Relaxed structures: R-3m B13C2(01-15) on P42/mnm CrO2(100)

1 cell of B13C2(01-15) on 4 of CrO2(100), with [2-1-10] along [001]; the film is strained by +3.3% and −3.0% in the plane and +0.3% along its normal. The learned potential PET-MAD placed the film on the substrate, for up to three pairs of terminations. DFT then relaxed up to 6 Å on each side of the interface, with the rest of the substrate held and the rest of the film rigid, and the same atoms of each slab alone.

The interface (65 B, 10 C, 24 Cr and 48 O atoms), relaxed in r2SCAN+rVV10:
147
Lattice="-5.8283 0 0 -2.9141 -8.8125 0 0 0 38.4" pbc="T T F"
O -5.828 -7.479 7.379
O -2.914 -7.479 7.379
O -5.828 -3.073 7.379
O -2.914 -3.073 7.379
Cr -7.285 -6.609 8.249
Cr -4.371 -6.609 8.249
Cr -4.371 -2.203 8.249
Cr -1.457 -2.203 8.249
O -5.828 -5.74 9.118
O -2.914 -5.74 9.118
O -5.828 -1.333 9.118
O -2.914 -1.333 9.118
O -7.285 -7.943 9.582
O -4.371 -7.943 9.582
O -4.371 -3.537 9.582
O -1.457 -3.537 9.582
Cr -5.828 -4.406 10.452
Cr -2.914 -4.406 10.452
Cr -2.914 0 10.452
Cr 0 0 10.452
O -7.285 -5.276 11.322
O -4.371 -5.276 11.322
O -4.371 -0.87 11.322
O -1.457 -0.87 11.322
O -5.828 -7.479 11.785
O -2.914 -7.479 11.785
O -5.828 -3.073 11.785
O -2.914 -3.073 11.785
Cr -7.285 -6.609 12.655
Cr -4.371 -6.609 12.655
Cr -4.371 -2.203 12.655
Cr -1.457 -2.203 12.655
O -5.828 -5.74 13.525
O -2.914 -5.74 13.525
O -5.828 -1.333 13.525
O -2.914 -1.333 13.525
O -7.285 -7.943 13.989
O -4.371 -7.943 13.989
O -4.371 -3.537 13.989
O -1.457 -3.537 13.989
Cr -5.828 -4.409 14.827
Cr -2.914 -4.408 14.827
Cr -5.828 -0.013 14.85
Cr -2.914 -0.004 14.859
O -7.285 -5.271 15.7
O -4.371 -5.271 15.701
O -4.371 -0.89 15.716
O -1.458 -0.889 15.716
O -5.828 -7.465 16.223
O -2.914 -7.47 16.209
O -5.829 -3.115 16.209
O -2.914 -3.119 16.218
Cr -7.307 -6.544 17.02
Cr -4.349 -6.543 17.019
Cr -4.375 -2.242 17.032
Cr -1.453 -2.242 17.032
O -5.829 -5.706 17.942
O -5.828 -1.313 17.878
O -2.914 -1.331 17.867
O -2.915 -5.706 17.956
O -7.29 -7.829 18.469
O -4.366 -7.828 18.47
O -4.398 -3.514 18.515
O -1.431 -3.515 18.515
Cr -5.829 -8.789 19.032
Cr -2.914 -8.788 19.091
Cr -5.829 -4.48 19.204
Cr -2.914 -4.4 19.386
O -4.36 -0.974 20.032
O -1.468 -0.974 20.031
O -7.215 -5.231 20.402
O -4.443 -5.231 20.401
C -2.914 -2.834 20.911
B -4.316 -2.147 20.873
B -1.513 -2.145 20.875
B -4.274 -0.062 21.219
B -1.555 -0.062 21.217
C -5.828 -8.198 21.331
B -6.725 -5.429 21.735
B -4.932 -5.429 21.735
B -5.828 -2.542 21.716
B -2.914 -8.545 22.033
B -5.828 -6.927 22.195
B -2.916 -3.488 22.174
B -5.828 -4.071 22.497
B -4.964 -1.214 22.577
B -0.866 -1.214 22.578
C -2.915 -7.247 22.978
B -7.316 -6.458 23.088
B -4.341 -6.457 23.088
B -7.303 -4.736 23.319
B -4.355 -4.735 23.322
C -2.913 -4.001 23.486
B -3.83 -1.244 23.922
B -1.998 -1.245 23.923
B -5.829 -7.114 23.958
B -5.829 -4.281 24.237
B -2.916 -7.907 24.271
B -2.916 -2.712 24.394
B -5.828 -8.684 24.606
B -4.894 -5.756 24.677
B -6.761 -5.75 24.675
C -5.83 -3.003 25.192
B -4.398 -2.238 25.291
B -1.436 -2.241 25.295
B -4.391 -0.51 25.489
B -1.436 -0.516 25.496
C -2.91 -8.554 25.565
B -3.845 -5.805 26.083
B -1.978 -5.807 26.076
B -2.912 -2.876 26.133
B -2.91 -0.039 26.39
B -2.911 -7.283 26.538
B -5.824 -3.64 26.464
B -2.91 -4.432 26.781
B -3.874 -1.525 26.885
B -1.995 -1.534 26.883
C -5.804 -7.543 27.292
B -7.234 -6.824 27.42
B -4.388 -6.818 27.417
B -7.235 -5.095 27.638
B -4.389 -5.084 27.598
C -5.818 -4.309 27.744
B -5.845 -8.528 28.337
B -2.872 -7.506 28.276
B -1.001 -1.652 28.341
B -4.959 -1.627 28.319
B -2.893 -4.618 28.533
B -5.9 -3.101 28.792
B -3.715 -6.143 28.941
B -7.751 -6.137 28.985
B -5.88 -0.21 28.978
C -3.041 -3.526 29.726
B -4.373 -2.621 29.694
B -1.621 -2.708 29.774
C -2.971 -0.111 29.77
B -4.391 -0.854 29.855
B -1.573 -0.886 29.857
B -5.963 -7.53 30.241
B -4.85 -6.097 30.242
B -3.813 -4.777 30.194
B -6.596 -6.096 30.339
B -5.89 -3.249 30.598
B -5.899 -0.511 30.673
B -5.689 -4.832 30.753
B -0.879 -1.854 31.106
B -5.082 -1.848 31.078

The strained slab of R-3m B13C2(01-15) alone (65 B and 10 C atoms), relaxed in r2SCAN+rVV10:
75
Lattice="-5.8283 0 0 -2.9141 -8.8125 0 0 0 24" pbc="T T F"
C -2.919 -2.258 6.746
B -4.339 -1.966 7.045
B -1.5 -1.965 7.048
C -5.829 -8.291 7.314
B -4.258 -0.109 7.296
B -1.571 -0.108 7.296
B -5.833 -2.48 7.679
B -6.643 -5.447 7.926
B -5.02 -5.448 7.928
B -2.915 -8.502 7.97
B -2.918 -3.021 7.995
B -5.832 -6.953 8.149
B -5.83 -4.058 8.396
B -4.964 -1.136 8.581
B -0.868 -1.135 8.584
C -2.917 -7.224 8.966
B -7.352 -6.436 9.103
B -4.312 -6.437 9.104
C -2.918 -3.829 9.234
B -7.348 -4.655 9.279
B -4.314 -4.657 9.28
B -3.836 -1.172 9.928
B -1.995 -1.172 9.932
B -5.831 -7.044 9.963
B -2.918 -7.921 10.235
B -5.83 -4.192 10.205
B -2.917 -2.643 10.344
B -5.83 -8.623 10.604
B -6.766 -5.666 10.639
B -4.894 -5.672 10.642
C -5.832 -2.943 11.169
B -4.39 -2.182 11.273
B -1.446 -2.184 11.279
C -2.913 -8.498 11.548
B -4.393 -0.456 11.479
B -1.438 -0.46 11.489
B -1.98 -5.751 12.058
B -3.848 -5.749 12.066
B -2.914 -2.82 12.116
B -5.827 -8.796 12.373
B -5.826 -3.584 12.447
B -2.914 -7.227 12.521
B -2.912 -4.376 12.764
B -3.877 -1.469 12.868
B -1.998 -1.478 12.865
C -5.806 -7.487 13.275
B -7.237 -6.768 13.403
B -4.39 -6.762 13.4
B -7.238 -5.039 13.621
B -4.391 -5.028 13.581
C -5.821 -4.253 13.727
B -5.847 -8.472 14.319
B -2.874 -7.45 14.259
B -4.961 -1.571 14.302
B -1.003 -1.596 14.324
B -2.896 -4.562 14.516
B -5.902 -3.045 14.775
B -3.718 -6.087 14.924
B -7.754 -6.081 14.967
B -0.055 -0.154 14.961
C -3.043 -3.47 15.709
B -4.375 -2.565 15.677
B -1.624 -2.652 15.757
B -4.393 -0.798 15.837
B -1.575 -0.83 15.84
C -2.973 -0.055 15.753
B -5.965 -7.474 16.224
B -4.852 -6.041 16.224
B -3.815 -4.721 16.177
B -6.599 -6.04 16.322
B -5.893 -3.193 16.581
B -5.691 -4.776 16.736
B -5.902 -0.455 16.655
B -5.085 -1.792 17.061
B -0.882 -1.798 17.089

The interface (65 B, 10 C, 24 Cr and 48 O atoms), relaxed in r2SCAN+rVV10:
147
Lattice="-5.8283 0 0 -2.9141 -8.8125 0 0 0 38.4" pbc="T T F"
O -5.828 -7.479 7.079
O -2.914 -7.479 7.079
O -5.828 -3.073 7.079
O -2.914 -3.073 7.079
Cr -7.285 -6.609 7.948
Cr -4.371 -6.609 7.948
Cr -4.371 -2.203 7.948
Cr -1.457 -2.203 7.948
O -5.828 -5.74 8.818
O -2.914 -5.74 8.818
O -5.828 -1.333 8.818
O -2.914 -1.333 8.818
O -7.285 -7.943 9.282
O -4.371 -7.943 9.282
O -4.371 -3.537 9.282
O -1.457 -3.537 9.282
Cr -5.828 -4.406 10.152
Cr -2.914 -4.406 10.152
Cr -2.914 0 10.152
Cr 0 0 10.152
O -7.285 -5.276 11.021
O -4.371 -5.276 11.021
O -4.371 -0.87 11.021
O -1.457 -0.87 11.021
O -5.828 -7.479 11.485
O -2.914 -7.479 11.485
O -5.828 -3.073 11.485
O -2.914 -3.073 11.485
Cr -7.285 -6.609 12.355
Cr -4.371 -6.609 12.355
Cr -4.371 -2.203 12.355
Cr -1.457 -2.203 12.355
O -5.828 -5.74 13.224
O -2.914 -5.74 13.224
O -5.828 -1.333 13.224
O -2.914 -1.333 13.224
O -7.285 -7.943 13.688
O -4.371 -7.943 13.688
O -4.371 -3.537 13.688
O -1.457 -3.537 13.688
Cr -2.914 -8.81 14.537
Cr -5.828 -4.41 14.55
Cr -2.914 -4.423 14.538
Cr -2.914 -0.002 14.533
O -7.282 -5.284 15.425
O -4.374 -5.284 15.425
O -4.371 -0.872 15.398
O -1.457 -0.872 15.398
O -5.828 -7.493 15.921
O -2.913 -7.485 15.906
O -5.828 -3.083 15.909
O -2.914 -3.087 15.904
Cr -7.282 -6.607 16.742
Cr -4.374 -6.607 16.743
Cr -4.351 -2.176 16.709
Cr -1.477 -2.177 16.709
O -2.915 -5.725 17.637
O -5.829 -1.32 17.576
O -2.916 -1.305 17.595
O -5.829 -5.733 17.664
O -7.318 -7.921 18.165
O -4.34 -7.921 18.164
O -4.369 -3.438 18.186
O -1.461 -3.438 18.186
Cr -2.915 -4.388 18.831
Cr -5.829 -0.087 18.817
Cr -5.829 -4.369 18.879
Cr -5.829 -8.809 18.968
O -4.398 -0.944 19.912
O -1.431 -0.944 19.912
O -7.3 -5.179 19.961
O -4.358 -5.181 19.961
C -5.829 -7.181 20.512
B -7.171 -6.394 20.56
B -4.487 -6.395 20.56
B -4.927 -1.302 21.166
B -0.901 -1.302 21.166
B -2.914 -7.093 21.328
B -5.829 -8.065 21.613
B -5.829 -2.776 21.585
B -2.913 -8.783 21.989
B -3.728 -6.047 22.322
B -2.1 -6.046 22.322
B -4.358 -2.433 22.474
B -1.471 -2.432 22.474
C -2.913 -3.108 22.738
B -4.359 -0.689 22.77
B -1.469 -0.687 22.77
C -5.828 -8.77 22.858
B -2.913 -4.587 23.195
B -5.829 -3.105 23.329
B -6.701 -6.002 23.44
B -4.956 -6.002 23.441
B -5.827 -0.257 23.715
B -5.828 -7.522 23.845
B -5.829 -4.63 24.091
B -4.917 -1.754 24.089
B -0.91 -1.753 24.089
B -2.924 -2.968 24.29
C -2.914 -7.799 24.68
B -7.305 -7.041 24.754
B -4.353 -7.043 24.754
C -2.917 -4.561 24.867
B -7.283 -5.308 24.964
B -4.375 -5.31 24.965
B -1.981 -1.837 25.547
B -5.829 -7.719 25.604
B -3.849 -1.835 25.555
B -2.913 -8.483 25.935
B -5.828 -4.882 25.862
B -2.915 -3.313 26.01
B -6.759 -6.352 26.312
B -4.898 -6.355 26.312
B -2.915 -0.472 26.259
C -5.829 -3.562 26.754
B -4.4 -2.846 26.89
B -1.429 -2.844 26.888
B -4.397 -1.117 27.113
B -1.433 -1.114 27.11
C -5.828 -0.344 27.208
B -7.83 -6.444 27.745
B -3.826 -6.444 27.745
B -5.836 -4.552 27.793
B -2.914 -3.497 27.75
B -2.914 -0.665 28.031
B -2.915 -7.934 28.221
B -2.915 -5.023 28.429
B -3.829 -2.156 28.461
B -1.996 -2.156 28.459
C -5.829 -8.233 29.044
B -7.237 -7.474 29.105
B -4.421 -7.474 29.102
C -5.829 -4.992 29.21
B -7.247 -5.717 29.298
B -4.412 -5.718 29.291
B -5.831 -3.608 29.687
B -4.979 -2.197 29.761
B -0.846 -2.192 29.758
B -2.913 -8.156 30.016
B -2.916 -5.37 30.116
B -2.91 -0.146 30.295
B -7.937 -6.722 30.514
B -3.722 -6.722 30.51
B -5.825 -0.953 30.56
B -4.26 -1.388 31.043
B -1.559 -1.379 31.05
C -2.91 -1.034 31.447

The strained slab of R-3m B13C2(01-15) alone (65 B and 10 C atoms), relaxed in r2SCAN+rVV10:
75
Lattice="-5.8283 0 0 -2.9141 -8.8125 0 0 0 25.6" pbc="T T F"
C -5.83 -7.134 7.196
B -7.215 -6.855 7.539
B -4.444 -6.855 7.538
B -2.916 -7.385 8.127
B -5.03 -1.619 8.193
B -0.797 -1.619 8.191
B -5.829 -8.007 8.392
B -5.828 -2.945 8.597
B -2.916 -4.743 8.736
B -5.828 -0.2 8.687
B -3.795 -6.156 8.956
B -2.037 -6.156 8.956
C -2.914 -3.371 9.317
B -4.341 -2.606 9.428
B -1.488 -2.606 9.425
B -4.311 -0.83 9.584
B -1.518 -0.831 9.582
C -2.914 -0.018 9.604
B -6.73 -6.153 10.283
B -4.929 -6.152 10.283
B -5.828 -3.269 10.294
B -5.829 -0.377 10.506
B -5.83 -7.645 10.699
B -2.915 -3.964 10.662
B -5.83 -4.798 10.974
B -4.898 -1.857 10.978
B -0.932 -1.858 10.975
C -2.916 -7.948 11.511
B -7.309 -7.173 11.612
B -4.351 -7.174 11.613
B -7.305 -5.44 11.822
B -4.354 -5.441 11.822
C -2.916 -4.673 11.896
B -3.85 -1.929 12.422
B -1.982 -1.931 12.415
B -5.83 -7.813 12.472
B -5.829 -4.976 12.73
B -2.914 -8.577 12.803
B -2.916 -3.407 12.877
B -2.916 -0.566 13.127
B -6.76 -6.446 13.18
B -4.899 -6.449 13.18
C -5.83 -3.656 13.622
B -4.401 -2.94 13.758
B -1.43 -2.938 13.756
B -4.397 -1.21 13.981
B -1.434 -1.208 13.977
C -5.829 -0.438 14.075
B -7.831 -6.538 14.613
B -3.827 -6.538 14.612
B -2.915 -3.591 14.618
B -5.837 -4.646 14.66
B -2.915 -0.759 14.898
B -2.916 -8.028 15.088
B -2.916 -5.117 15.297
B -3.829 -2.25 15.329
B -1.996 -2.25 15.326
C -5.83 -8.326 15.912
B -7.238 -7.568 15.973
B -4.422 -7.568 15.969
C -5.83 -5.086 16.078
B -7.248 -5.811 16.166
B -4.413 -5.812 16.159
B -5.832 -3.702 16.555
B -4.98 -2.29 16.629
B -0.847 -2.285 16.626
B -2.914 -8.25 16.884
B -2.917 -5.463 16.984
B -2.911 -0.24 17.163
B -7.938 -6.816 17.381
B -3.722 -6.816 17.378
B -5.826 -1.047 17.427
B -4.261 -1.482 17.911
B -1.56 -1.472 17.918
C -2.911 -1.128 18.314

The interface (65 B, 10 C, 24 Cr and 48 O atoms), relaxed in r2SCAN+rVV10:
147
Lattice="-5.8283 0 0 -2.9141 -8.8125 0 0 0 38.4" pbc="T T F"
O -5.828 -7.479 7.183
O -2.914 -7.479 7.183
O -5.828 -3.073 7.183
O -2.914 -3.073 7.183
Cr -7.285 -6.609 8.053
Cr -4.371 -6.609 8.053
Cr -4.371 -2.203 8.053
Cr -1.457 -2.203 8.053
O -5.828 -5.74 8.922
O -2.914 -5.74 8.922
O -5.828 -1.333 8.922
O -2.914 -1.333 8.922
O -7.285 -7.943 9.386
O -4.371 -7.943 9.386
O -4.371 -3.537 9.386
O -1.457 -3.537 9.386
Cr -5.828 -4.406 10.256
Cr -2.914 -4.406 10.256
Cr -2.914 0 10.256
Cr 0 0 10.256
O -7.285 -5.276 11.125
O -4.371 -5.276 11.125
O -4.371 -0.87 11.125
O -1.457 -0.87 11.125
O -5.828 -7.479 11.589
O -2.914 -7.479 11.589
O -5.828 -3.073 11.589
O -2.914 -3.073 11.589
Cr -7.285 -6.609 12.459
Cr -4.371 -6.609 12.459
Cr -4.371 -2.203 12.459
Cr -1.457 -2.203 12.459
O -5.828 -5.74 13.328
O -2.914 -5.74 13.328
O -5.828 -1.333 13.328
O -2.914 -1.333 13.328
O -7.285 -7.943 13.792
O -4.371 -7.943 13.792
O -4.371 -3.537 13.792
O -1.457 -3.537 13.792
Cr -5.826 -8.802 14.639
Cr -2.917 -8.803 14.639
Cr -5.829 -4.428 14.647
Cr -2.913 -4.427 14.646
O -4.37 -5.286 15.546
O -4.369 -0.863 15.489
O -1.459 -0.864 15.498
O -7.285 -5.281 15.551
O -5.824 -3.068 15.952
O -2.917 -3.069 15.958
O -5.831 -7.5 16.059
O -2.911 -7.503 16.064
Cr -4.372 -2.18 16.75
Cr -1.457 -2.199 16.773
Cr -7.286 -6.609 16.892
Cr -4.372 -6.61 16.878
O -5.815 -1.342 17.653
O -2.933 -1.346 17.673
O -5.82 -5.765 17.839
O -2.925 -5.755 17.842
O -1.443 -3.523 18.14
O -4.375 -3.479 18.185
O -7.284 -7.892 18.41
O -4.383 -7.932 18.358
Cr -5.803 -4.357 18.948
Cr -2.918 -4.334 18.943
Cr -5.83 -0.093 18.939
Cr -2.914 -0.119 18.996
O -1.484 -1.274 19.858
O -7.288 -4.876 20.153
O -4.378 -0.952 20.153
O -4.345 -4.712 20.363
B -1.117 -1.171 21.15
B -5.086 -7.219 21.288
B -3.443 -7.202 21.299
B -4.291 -5.677 21.416
B -1.567 -4.364 21.409
B -4.71 -0.909 21.443
B -4.258 -8.522 21.925
B -1.883 -2.869 22.144
B -6.115 -2.237 22.099
B -5.764 -6.189 22.48
B -2.768 -6.175 22.489
C -7.169 -5.42 22.527
B -5.82 -7.994 22.658
B -2.727 -7.941 22.743
C -4.289 -0.018 22.655
B -4.262 -5.556 23.297
B -3.219 -2.633 23.318
B -5.055 -2.643 23.354
B -4.247 -8.407 23.668
B -7.138 -4.81 23.833
B -4.168 -1.143 23.779
B -5.185 -6.929 24.041
B -4.2 -4.006 24.023
B -3.336 -6.902 24.063
C -1.272 -0.859 24.606
B -5.654 -1.62 24.697
B -2.721 -1.614 24.708
B -5.659 -3.355 24.911
B -2.722 -3.354 24.896
C -7.101 -4.086 25.041
B -8.054 -6.855 25.494
B -6.219 -6.862 25.489
B -4.19 -0.969 25.546
B -4.204 -3.817 25.814
B -1.288 -0.215 25.887
B -7.118 -5.385 25.962
B -7.119 -8.226 26.211
B -5.134 -2.347 26.264
B -3.273 -2.343 26.264
C -4.206 -5.097 26.773
B -5.636 -5.861 26.874
B -2.774 -5.858 26.872
C -4.204 -8.348 27.149
B -5.638 -7.595 27.065
B -2.772 -7.592 27.066
B -7.118 -5.219 27.724
B -6.21 -2.283 27.666
B -2.196 -2.282 27.667
B -7.118 -8.057 28
B -4.21 -4.462 28.054
B -1.292 -0.789 28.108
B -6.205 -6.587 28.426
B -2.2 -6.587 28.428
B -1.29 -3.658 28.372
B -5.614 -1.268 29.003
B -2.797 -1.268 29.001
C -4.206 -0.509 28.974
B -5.609 -3.009 29.205
B -2.802 -3.009 29.201
C -4.205 -3.761 29.313
B -5.06 -6.539 29.775
B -3.35 -6.54 29.775
B -1.292 -0.629 29.88
B -1.29 -3.503 30.172
B -7.12 -8.799 30.334
B -4.205 -5.06 30.278
B -6.312 -2.014 30.402
B -2.095 -2.018 30.398
B -4.201 -7.902 30.583
B -5.794 -5.495 30.889
B -2.612 -5.497 30.884
C -7.118 -4.868 30.977
B -5.737 -7.414 31.124
B -2.666 -7.407 31.122
C -7.117 -7.866 31.432

The strained slab of R-3m B13C2(01-15) alone (65 B and 10 C atoms), relaxed in r2SCAN+rVV10:
75
Lattice="-5.8283 0 0 -2.9141 -8.8125 0 0 0 24" pbc="T T F"
B -3.336 -7.457 6.913
B -4.939 -7.442 6.935
B -1.458 -1.604 7.214
B -4.129 -6.134 7.33
B -1.244 -0.033 7.448
B -6.404 -2.84 7.699
B -2.222 -2.9 7.775
B -3.246 -1.516 7.761
B -7.044 -4.298 7.896
B -8.412 -8.321 8.238
B -5.62 -6.465 8.17
B -2.643 -6.506 8.173
C -7.055 -5.738 8.226
B -5.652 -8.227 8.326
C -4.082 -0.337 8.252
B -4.146 -5.835 9.048
B -5.162 -2.986 9.029
B -3.393 -2.982 9.026
B -4.145 -8.698 9.259
B -4.208 -1.449 9.429
B -3.211 -7.267 9.704
B -5.072 -7.237 9.718
B -7.101 -5.357 9.669
B -4.239 -4.322 9.735
B -5.703 -1.921 10.341
C -1.3 -1.14 10.251
B -2.732 -1.914 10.39
B -5.692 -3.649 10.588
B -2.742 -3.639 10.59
C -7.141 -4.362 10.688
B -8.025 -7.152 11.141
B -6.168 -7.144 11.141
B -4.197 -1.245 11.208
B -4.201 -4.096 11.474
B -1.286 -0.495 11.548
B -7.116 -5.664 11.622
B -7.116 -8.506 11.872
B -5.132 -2.626 11.925
B -3.271 -2.622 11.925
C -4.204 -5.376 12.433
B -5.634 -6.14 12.535
B -2.772 -6.137 12.533
B -5.636 -7.875 12.725
B -2.77 -7.871 12.726
C -4.202 -8.627 12.81
B -6.208 -2.562 13.327
B -2.194 -2.561 13.328
B -7.116 -5.498 13.385
B -7.116 -8.336 13.66
B -4.208 -4.741 13.714
B -1.29 -1.068 13.769
B -7.116 -3.937 14.032
B -8.026 -6.867 14.088
B -6.203 -6.867 14.087
C -4.204 -0.788 14.634
B -5.612 -1.547 14.663
B -2.795 -1.547 14.662
B -5.607 -3.288 14.865
B -2.8 -3.288 14.861
C -4.203 -4.04 14.974
B -5.057 -6.818 15.435
B -3.347 -6.819 15.435
B -1.29 -0.908 15.541
B -1.288 -3.782 15.833
B -4.203 -5.34 15.939
B -4.204 -0.265 15.995
B -6.31 -2.293 16.063
B -2.092 -2.298 16.058
B -4.199 -8.181 16.243
B -5.792 -5.774 16.549
B -2.61 -5.776 16.545
C -7.115 -5.147 16.637
B -5.735 -7.693 16.785
B -2.664 -7.686 16.783
C -7.114 -8.145 17.092
